Relaxed structures: La0.5Bi0.5ScO3/PbTiO3 on GdScO3(001)

Each layer is strained to the substrate's lattice, and an alloy is one ordered cell. In a superlattice, the layers' middles were held while the interfaces relaxed.

A superlattice of the two layers (Bi6La5O72Pb13Sc11Ti13), relaxed in r2SCAN:
120
Lattice="5.601 0 0 0 5.601 0 0 0 48.0903" pbc="T T T"
Ti 2.74 2.748 0.079
Sc 0.019 5.532 0.086
O 3.977 1.294 0.432
O 4.341 3.974 0.507
Bi 5.555 2.555 2.024
O 0.446 0.204 2.117
O 2.286 2.865 2.072
La 2.834 5.386 2.103
O 4.495 3.899 3.64
O 3.875 1.076 3.802
Sc 2.824 2.8 4.134
Sc 5.587 5.582 4.158
O 1.757 4.538 4.43
O 1.109 1.696 4.64
La 2.748 0.212 6.186
O 3.404 2.68 6.193
Bi 0.056 2.965 6.179
O 5.095 5.433 6.199
O 1.105 1.699 7.732
O 1.738 4.526 7.903
Sc 0 0 8.244
Sc 2.8 2.8 8.244
O 3.863 1.075 8.585
O 4.496 3.902 8.755
O 0.507 0.175 10.305
Bi 5.544 2.617 10.305
O 2.197 2.915 10.305
La 2.851 5.387 10.305
O 4.496 3.902 11.854
O 3.863 1.075 12.025
Sc 0 0 12.366
Sc 2.8 2.8 12.366
O 1.738 4.526 12.706
O 1.105 1.699 12.877
La 2.75 0.214 14.427
O 3.404 2.686 14.427
Bi 0.057 2.984 14.427
O 5.094 5.426 14.427
O 1.095 1.708 15.974
O 1.722 4.537 16.157
Sc 5.572 0 16.461
Sc 2.815 2.814 16.48
O 3.847 1.081 16.796
O 4.455 3.944 17.045
O 0.46 0.259 18.525
O 2.223 2.888 18.531
La 2.829 5.4 18.508
Bi 5.591 2.561 18.64
O 3.876 1.108 20.211
O 4.572 3.849 20.428
Sc 0.031 0.048 20.576
Sc 2.724 2.786 20.591
O 1.764 4.589 20.736
O 0.963 1.833 20.917
Bi 5.409 3.125 22.517
Pb 2.748 0.133 22.603
O 3.184 2.765 22.665
O 5.368 5.392 22.68
O 1.393 1.372 24.457
O 1.465 4.161 24.461
Ti 5.595 0.152 24.623
Ti 2.8 2.928 24.622
O 4.202 1.309 24.742
O 4.27 4.085 24.761
Pb 2.787 0.227 26.574
O 2.681 2.688 26.571
Pb 5.581 3.03 26.56
O 0.175 5.491 26.569
O 4.202 1.315 28.442
O 4.228 4.115 28.437
Ti 0.007 0.13 28.534
Ti 2.803 2.931 28.533
O 1.429 1.315 28.63
O 1.406 4.123 28.636
Pb 2.795 0.172 30.497
O 2.939 2.72 30.489
Pb 0 2.974 30.495
O 5.48 5.522 30.488
O 1.398 1.402 32.349
O 1.402 4.203 32.349
Ti 0 0 32.447
Ti 2.8 2.8 32.447
O 4.199 1.398 32.546
O 4.203 4.199 32.546
O 0.133 0 34.403
Pb 2.81 0 34.403
O 2.667 2.801 34.403
Pb 5.591 2.8 34.403
O 4.199 1.398 36.26
O 4.203 4.199 36.26
Ti 0 0 36.358
Ti 2.8 2.8 36.358
O 1.398 1.402 36.457
O 1.402 4.203 36.457
Pb 2.791 0 38.314
O 5.468 0 38.314
Pb 0.01 2.801 38.314
O 2.934 2.8 38.314
O 1.394 1.481 40.171
O 1.42 4.282 40.177
Ti 2.801 2.692 40.265
Ti 5.587 5.491 40.269
O 4.211 1.468 40.354
O 4.2 4.266 40.353
O 0.137 0.12 42.224
Pb 0.005 2.565 42.215
O 2.677 2.913 42.235
Pb 2.765 5.368 42.219
O 4.221 1.498 44.077
O 4.186 4.282 44.089
Ti 2.812 2.681 44.191
Ti 5.577 5.473 44.2
O 1.395 1.508 44.292
O 1.43 4.3 44.299
O 5.433 0.132 46.1
Pb 5.588 2.591 46.103
Pb 2.759 5.399 46.118
O 3.001 2.888 46.198
O 1.214 1.689 48.013
O 1.721 4.421 48.053
